Relaxed structures from a DFT study of a Ga dangling bond (backed by three N) near the interface of Al2O3 on Al0.25Ga0.75N(0001)

They can include metastable forms and reference structures, such as a clean host or a free molecule. Learned potentials proposed many of the starting structures, and made any amorphous part.

A periodic cell (Al142Ga112H7N150O158, charge -1), relaxed in HSE06:
569
Lattice="11.037 11.47 0 -11.92 11.47 0 -0.3357 -0.4538 23.5157" pbc="T T T"
N -8.434 12.357 0.017
N 3.046 12.355 0.018
N 5.131 14.65 0.048
N -6.348 14.65 0.046
N 2.526 4 0.121
N -0.532 4.795 0.119
N -3.64 5.495 0.075
N 0.797 10.091 0.066
N 2.083 15.468 0.119
N -0.973 16.264 0.113
N -4.08 16.966 0.071
N 0.356 21.564 0.067
N 0.353 1.684 0.208
N 4.706 6.292 0.209
N -4.564 8.594 0.189
N 6.918 8.594 0.189
N -0.088 13.152 0.203
N -3.2 13.868 0.155
N 8.279 13.868 0.159
N 4.264 17.761 0.209
N 1.731 7.083 0.286
N -1.443 7.845 0.329
N -7.538 9.33 0.254
N 3.944 9.33 0.257
N -2.369 10.922 0.327
N 9.111 10.922 0.332
N -5.39 11.634 0.319
N 6.09 11.634 0.323
N 1.289 18.554 0.283
N -1.882 19.314 0.325
Al -6.751 12.93 0.73
Al 4.727 12.929 0.732
Ga 1.737 13.649 0.726
Ga -9.74 13.651 0.729
Ga -4.575 15.19 0.689
Ga 6.902 15.19 0.692
Ga -1.006 3.008 0.757
Ga 1.218 5.255 0.808
Ga -1.912 6.002 0.813
Ga -4.946 6.766 0.785
Ga -8.916 10.626 0.763
Ga 2.561 10.624 0.762
Ga -0.528 11.34 0.809
Ga -1.448 14.476 0.753
Ga -7.604 15.935 0.77
Ga 3.873 15.935 0.77
Ga 0.776 16.725 0.804
Ga -2.352 17.47 0.808
Ga -5.385 18.234 0.782
Ga -0.967 22.812 0.813
Al 3.482 7.575 0.851
Ga 0.35 8.354 0.857
Ga -2.818 9.095 0.902
Ga 8.664 9.093 0.901
Al -5.82 9.838 0.863
Al 5.661 9.836 0.865
Al -3.642 12.189 0.883
Al 7.837 12.189 0.886
Al 3.041 19.046 0.851
Ga -0.09 19.825 0.855
N -0.968 2.973 2.71
N 4.309 4.494 2.728
N -4.962 6.803 2.739
N 6.516 6.802 2.736
N 3.392 7.564 2.738
N -5.825 9.895 2.748
N -8.932 10.673 2.724
N 2.544 10.672 2.723
N -6.755 12.866 2.673
N 4.724 12.867 2.676
N -9.771 13.642 2.704
N 1.707 13.642 2.701
N -1.41 14.443 2.704
N -4.529 15.199 2.687
N 6.951 15.199 2.691
N 3.868 15.964 2.729
N 2.952 19.036 2.737
N 1.233 5.306 2.761
N -1.873 6.018 2.767
N 0.386 8.311 2.797
N -2.761 9.094 2.817
N 8.72 9.093 2.816
N 5.654 9.894 2.75
N -0.537 11.373 2.75
N 10.944 11.374 2.755
N -3.685 12.155 2.759
N 7.795 12.155 2.763
N 0.793 16.777 2.757
N -2.313 17.487 2.761
N -0.053 19.782 2.795
Ga 2.544 3.979 3.349
Al -5.422 11.657 3.342
Al 6.055 11.656 3.341
Al -8.48 12.405 3.342
Al 2.995 12.404 3.339
Ga -6.288 14.666 3.322
Ga 5.191 14.667 3.322
Ga 2.102 15.449 3.346
Ga 0.361 1.702 3.359
Ga -0.535 4.752 3.385
Ga -3.653 5.508 3.361
Ga 4.747 6.286 3.354
Al 1.675 7.049 3.378
Ga -1.418 7.812 3.388
Ga -4.532 8.585 3.412
Ga 6.948 8.581 3.406
Ga -7.614 9.372 3.354
Ga 3.861 9.37 3.351
Ga 0.801 10.12 3.403
Ga -2.322 10.894 3.398
Ga 9.159 10.892 3.395
Ga -0.083 13.17 3.356
Ga -3.191 13.948 3.354
Ga 8.288 13.949 3.357
Ga -0.975 16.22 3.38
Ga -4.093 16.975 3.356
Ga 4.306 17.758 3.356
Al 1.236 18.518 3.377
Ga -1.856 19.278 3.384
Ga 0.365 21.59 3.401
N -5.399 11.655 5.24
N 6.077 11.653 5.241
N 0.311 1.727 5.315
N -2.698 2.48 5.315
N 2.54 3.981 5.299
N -0.555 4.712 5.343
N -3.67 5.55 5.314
N -6.685 6.32 5.312
N 4.791 6.32 5.31
N 1.66 7.041 5.276
N -1.448 7.846 5.338
N -7.638 9.395 5.303
N 3.835 9.393 5.3
N -10.653 10.133 5.346
N 0.82 10.133 5.346
N -2.31 10.846 5.345
N 9.171 10.844 5.347
N -8.515 12.373 5.258
N 2.961 12.372 5.255
N -0.131 13.195 5.309
N -3.14 13.952 5.308
N -6.281 14.687 5.276
N 5.201 14.689 5.28
N 2.101 15.451 5.296
N -0.993 16.183 5.336
N -4.111 17.021 5.307
N 1.224 18.512 5.274
N -1.886 19.314 5.333
N -4.492 8.57 5.36
N 6.986 8.568 5.355
Ga 2.098 2.196 5.95
Al -0.976 2.963 5.948
Ga -4.066 3.739 5.919
Ga 4.319 4.509 5.893
Ga -1.877 6.035 5.926
Al -4.95 6.815 5.914
Al 6.528 6.81 5.908
Ga -8.049 7.59 5.919
Ga 3.425 7.587 5.918
Ga 0.343 8.335 5.943
Al -2.747 9.098 5.943
Al 8.733 9.09 5.931
Ga -5.844 9.882 5.93
Ga 5.628 9.873 5.915
Al -8.926 10.639 5.931
Al 2.546 10.637 5.928
Ga -3.637 12.158 5.939
Ga 7.842 12.155 5.926
Ga -6.74 12.902 5.913
Ga 4.731 12.904 5.902
Ga 1.65 13.667 5.946
Al -1.419 14.433 5.945
Ga -4.509 15.208 5.915
Ga 3.876 15.982 5.892
Ga -2.317 17.499 5.921
Ga -0.094 19.802 5.938
Ga -0.089 -0.076 5.965
Ga 1.22 5.259 5.953
Ga -0.54 11.395 5.973
Ga 0.779 16.729 5.951
N 4.267 4.505 7.831
N -4.943 6.815 7.8
N 6.531 6.817 7.793
N -2.726 9.116 7.835
N 8.754 9.106 7.826
N -8.907 10.616 7.83
N 2.564 10.615 7.827
N -1.414 14.385 7.846
N 3.831 15.973 7.831
N -0.055 -0.044 7.921
N 2.06 2.234 7.925
N -0.979 2.912 7.858
N -4.04 3.707 7.87
N 1.25 5.235 7.926
N -1.86 6.022 7.866
N -8.041 7.634 7.87
N 3.43 7.631 7.869
N 0.346 8.325 7.89
N -5.885 9.894 7.873
N 5.584 9.884 7.861
N -0.504 11.43 7.924
N -3.633 12.193 7.885
N 7.844 12.181 7.885
N -6.752 12.922 7.86
N 4.719 12.922 7.852
N 1.62 13.706 7.92
N -4.49 15.183 7.855
N 0.814 16.706 7.922
N -2.3 17.489 7.859
N -0.09 19.794 7.885
Ga -6.718 6.308 8.416
Ga 4.758 6.306 8.413
Ga -4.513 8.633 8.446
Ga 6.961 8.624 8.437
Ga -6.29 14.713 8.444
Ga 5.186 14.712 8.44
Al 0.334 1.696 8.544
Al -2.729 2.456 8.459
Al 2.572 3.978 8.479
Ga -0.572 4.728 8.506
Ga -3.636 5.532 8.468
Ga 1.677 7.063 8.511
Ga -1.426 7.811 8.513
Al -7.611 9.392 8.478
Al 3.854 9.387 8.47
Ga -10.662 10.102 8.539
Ga 0.801 10.109 8.545
Ga -2.297 10.915 8.55
Ga 9.197 10.891 8.501
Ga 6.059 11.669 8.502
Ga -8.512 12.401 8.52
Ga 2.953 12.399 8.511
Al -0.114 13.169 8.543
Al -3.172 13.936 8.476
Al 2.132 15.448 8.478
Ga -1.012 16.191 8.506
Ga -4.08 16.996 8.464
Ga 1.243 18.531 8.507
Ga -1.859 19.269 8.502
Ga -5.395 11.684 8.562
N -2.701 2.477 10.341
N -6.705 6.283 10.334
N 4.768 6.292 10.332
N -3.13 14.031 10.319
N 2.646 3.991 10.388
N -3.664 5.54 10.416
N -4.536 8.7 10.379
N 6.941 8.712 10.371
N -7.619 9.42 10.375
N 3.857 9.423 10.367
N 9.219 10.891 10.448
N 5.166 14.746 10.376
N -6.322 14.756 10.375
N 2.218 15.459 10.386
N -4.113 17.035 10.404
N -1.852 19.242 10.448
N 0.303 1.689 10.494
N -0.602 4.703 10.475
N 1.693 7.037 10.485
N -1.416 7.764 10.46
N -10.621 10.053 10.504
N 0.857 10.054 10.508
N -2.257 10.894 10.477
N -5.458 11.69 10.507
N 6.023 11.684 10.465
N -8.554 12.375 10.487
N 2.93 12.371 10.48
N -0.129 13.165 10.488
N -1.022 16.191 10.471
N 1.262 18.511 10.479
Ga -4.072 3.722 10.918
Ga 1.233 5.209 10.892
Ga -4.511 15.201 10.915
Ga 0.803 16.682 10.89
Al -1.02 2.939 11.04
Al 4.381 4.571 10.98
Ga -4.969 6.875 10.954
Ga 6.506 6.877 10.954
Ga -7.975 7.606 10.973
Ga 3.496 7.606 10.972
Ga -2.728 9.135 11.007
Ga 8.752 9.112 10.998
Al -5.868 9.93 10.992
Al 5.597 9.915 10.986
Ga -6.778 12.989 11.039
Ga 4.683 12.99 11.028
Al -1.466 14.416 11.034
Al 3.944 16.038 10.984
Ga 2.088 2.239 11.065
Ga 0.337 8.269 11.145
Al -8.915 10.613 11.113
Al 2.554 10.611 11.111
Ga 7.844 12.165 11.053
Ga 1.641 13.71 11.062
Ga -0.095 19.732 11.14
Ga -1.938 6.018 11.17
Ga -11.973 11.293 11.181
Ga -0.515 11.299 11.19
Ga -2.379 17.481 11.15
Ga -3.595 12.237 11.445
H 7.883 12.2 12.592
O 1.145 4.995 12.723
O -4.869 7.323 12.727
O 6.612 7.353 12.721
O -6.137 9.869 12.733
O 5.342 9.906 12.728
O -7.215 16.246 12.744
O 0.75 16.476 12.723
O -7.6 7.46 12.777
O 3.879 7.489 12.776
O -2.4 8.946 12.831
O 6.897 14.837 12.752
O -4.614 14.937 12.76
O 4.295 16.223 12.752
O -2.842 20.436 12.821
O -1.076 2.979 12.868
O -8.875 10.792 12.917
O 2.602 10.795 12.911
O -7.196 13.515 12.851
O 4.307 13.487 12.853
O -1.471 14.481 12.855
O 1.867 2.433 12.989
O -2.468 6.1 13.01
O -0.223 10.714 12.995
O 1.451 13.907 12.987
O -2.9 17.592 12.984
O -0.198 19.351 13.049
O -0.673 22.202 12.99
O 0.236 7.877 13.053
Al -3.313 7.635 13.555
Al -3.167 14.229 13.645
Al -6.239 14.877 13.616
Al 5.254 14.853 13.627
Al -3.744 19.113 13.553
Al -2.72 2.844 13.749
Al 0.509 3.561 13.667
Al -6.148 8.263 13.691
Al 5.334 8.287 13.69
Al 0.082 15.045 13.662
Al 3.982 6.043 13.798
Al 0.828 6.374 13.788
Al -7.297 10.696 13.82
Al 4.175 10.727 13.83
Al 3.545 17.492 13.803
Al 0.396 17.845 13.785
Al -0.898 9.198 13.938
Al -1.334 20.668 13.936
Al -8.601 13.646 13.985
Al 2.889 13.63 13.983
Al -10.333 11.168 14.196
Al 1.144 11.15 14.192
O -0.366 5.357 14.609
O -3.246 12.724 14.65
O 8.251 12.743 14.626
O -0.802 16.812 14.588
O 2.401 6.18 14.654
O 1.966 17.641 14.663
Al -2.148 5.696 14.797
O -4.506 8.538 14.755
O 6.975 8.552 14.753
O -6.404 11.848 14.814
O 5.108 11.86 14.819
O -7.799 15.03 14.842
O 3.713 15 14.85
Al -2.596 17.127 14.752
O -6.369 6.754 14.916
O 5.106 6.774 14.91
O -7.232 9.278 14.866
O 4.253 9.301 14.866
O -1.887 7.585 14.998
O -8.852 12.189 15.013
O 2.664 12.162 15.003
O -2.926 15.376 14.974
O -2.323 19.05 14.978
O 0.428 0.799 15.065
O -2.449 3.944 15.057
O 0.764 9.649 15.135
O -1.989 10.18 15.126
O 9.486 10.184 15.117
O 0.001 12.266 15.06
O -5.283 14.358 15.085
O 6.253 14.374 15.087
O 0.318 21.128 15.128
Al -1.756 11.909 15.252
Al 9.722 11.908 15.267
O 0.833 3.348 15.403
Al -4.895 12.54 15.416
Al 6.608 12.546 15.434
O 0.415 14.817 15.4
O -3.953 5.836 15.542
O -4.394 17.301 15.512
Al -3.465 9.525 15.834
Al 8.018 9.524 15.839
Al -4.966 7.224 16.009
Al 6.52 7.219 15.997
Al -4.411 15.574 16.136
Al -3.974 4.127 16.188
Al -0.121 4.733 16.334
Al -7.422 12.215 16.347
Al -0.558 16.196 16.32
Al 2.355 6.34 16.425
O -4.228 10.975 16.4
O 7.283 10.996 16.406
Al 4.076 12.214 16.353
Al 1.908 17.808 16.43
Al 0.112 13.389 16.55
Al 0.548 1.923 16.555
Al -7.451 9.015 16.555
Al 4.036 9.017 16.552
Al -7.561 15.327 16.58
Al 3.913 15.324 16.592
O -8.969 8.09 16.74
O 2.518 8.091 16.739
O -1.17 1.275 16.788
O -1.73 5.681 16.833
Al 0.994 9.104 16.779
O -1.595 12.726 16.786
O -2.175 17.126 16.796
Al 0.549 20.578 16.771
O 0.745 6.123 16.889
Al -1.833 7.463 16.909
O 0.294 17.594 16.88
Al -2.268 18.911 16.884
O -3.491 8.161 16.985
O -5.78 12.778 17.028
O 5.718 12.79 17.035
O -3.925 19.621 16.973
O -8.099 13.736 17.138
O 3.385 13.728 17.141
O -6.172 7.932 17.224
O 5.317 7.936 17.219
O -5.984 15.883 17.222
O 5.49 15.876 17.239
O 3.274 5.11 17.296
O -0.665 8.76 17.308
O -7.541 10.647 17.295
O 3.955 10.649 17.298
O 2.828 16.575 17.297
O -1.112 20.228 17.29
O -0.648 14.866 17.546
O -0.209 3.403 17.56
O -3.431 15.15 17.64
O -2.988 3.694 17.676
Al -4.762 11.733 17.913
Al 6.729 11.74 17.926
Al -2.313 13.833 17.937
Al -1.866 2.377 17.958
O -10.415 12.793 17.999
O 1.071 12.793 18.005
O -9.921 9.799 18.366
O 1.567 9.799 18.37
Al -2.842 16.69 18.537
Al -2.399 5.237 18.564
O -3.438 12.552 18.635
O 8.046 12.563 18.653
Al -8.65 13.704 18.814
Al 2.818 13.696 18.814
O -2.195 18.555 18.839
O -1.753 7.109 18.873
Al -6.42 7.578 18.947
Al 5.067 7.576 18.94
Al -1.201 9.197 18.98
Al -6.029 16.008 19.035
Al -1.642 20.67 18.958
O -5.585 10.692 19.085
O 5.902 10.696 19.087
Al -10.403 11.382 19.101
Al 1.076 11.378 19.105
Al 5.444 16.01 19.058
O 2.104 3.586 19.222
Al 2.929 5.215 19.243
O -2.797 10.005 19.224
O 8.682 10.004 19.216
Al -7.405 10.562 19.208
Al 4.081 10.561 19.211
O -0.637 10.913 19.19
O 1.659 15.054 19.221
Al 2.48 16.682 19.247
O -1.079 22.385 19.18
Al 0.275 3.355 19.34
O 4.652 5.914 19.305
O -7.748 8.723 19.267
O 3.741 8.723 19.266
Al -0.173 14.818 19.33
O 4.203 17.384 19.309
O 1.685 6.557 19.368
O 1.238 18.024 19.361
O -0.927 2.055 19.489
O -0.839 4.834 19.508
Al 1.943 8.36 19.531
O -8.527 11.992 19.47
O 2.956 11.988 19.474
O -1.379 13.522 19.476
O -7.133 14.663 19.534
O 4.34 14.661 19.539
O -1.283 16.295 19.494
Al 1.49 19.828 19.525
O -3.954 5.113 19.582
Al -2.084 11.85 19.56
Al 9.401 11.853 19.568
O -4.391 16.57 19.569
Al -0.185 6.567 19.697
Al -4.377 9.597 19.726
Al 7.106 9.596 19.728
Al -0.636 18.028 19.68
O -4.998 8.009 19.815
O 6.486 8.008 19.813
O -0.338 19.885 19.948
O 0.117 8.422 19.963
O -10.345 11.122 21.019
O 1.139 11.119 21.022
O 0.541 3.522 21.224
O 3.043 5.033 21.177
O -7.508 10.524 21.189
O 3.979 10.524 21.192
O -5.215 13.468 21.229
O 6.264 13.47 21.232
O 0.095 14.984 21.218
O 2.595 16.502 21.178
O -9.446 8.584 21.345
O -2.643 11.991 21.288
O 8.838 11.99 21.293
O 2.044 8.584 21.35
O -8.52 13.668 21.429
O 2.957 13.666 21.433
Al -6.701 14.326 21.421
Al 4.774 14.322 21.423
O -6.132 16.147 21.433
O 5.342 16.146 21.43
O -1.118 17.747 21.449
O -2.553 3.762 21.483
Al -3.898 5.041 21.521
O -0.672 6.283 21.462
O -4.254 9.669 21.498
O 7.231 9.667 21.498
Al -8.745 11.842 21.548
Al 2.738 11.839 21.549
O -2.995 15.229 21.48
Al -4.337 16.508 21.51
O -3.472 6.839 21.611
O -6.67 7.554 21.604
O 4.816 7.553 21.606
O -1.464 9.191 21.627
Al 0.469 9.513 21.631
O -3.91 18.307 21.605
O -1.902 20.662 21.63
Al 0.022 20.987 21.63
Al -0.894 4.46 21.714
Al 1.789 15.018 21.749
Al -1.337 15.926 21.708
Al 2.235 3.552 21.752
Al -4.867 7.988 21.76
Al 6.617 7.986 21.759
Al -3.598 13.502 21.775
Al 7.881 13.504 21.779
Al 4.463 5.808 21.856
Al -7.823 8.918 21.902
Al 3.665 8.918 21.906
Al 4.016 17.278 21.856
Al -1.86 7.454 22.018
Al -2.741 10.389 22.023
Al 8.741 10.388 22.029
Al -2.298 18.922 22.014
H 0.012 1.209 22.704
H -0.43 12.677 22.7
H 1.365 6.653 22.783
H -5.697 11.161 22.811
H 5.782 11.161 22.815
H 0.923 18.125 22.78
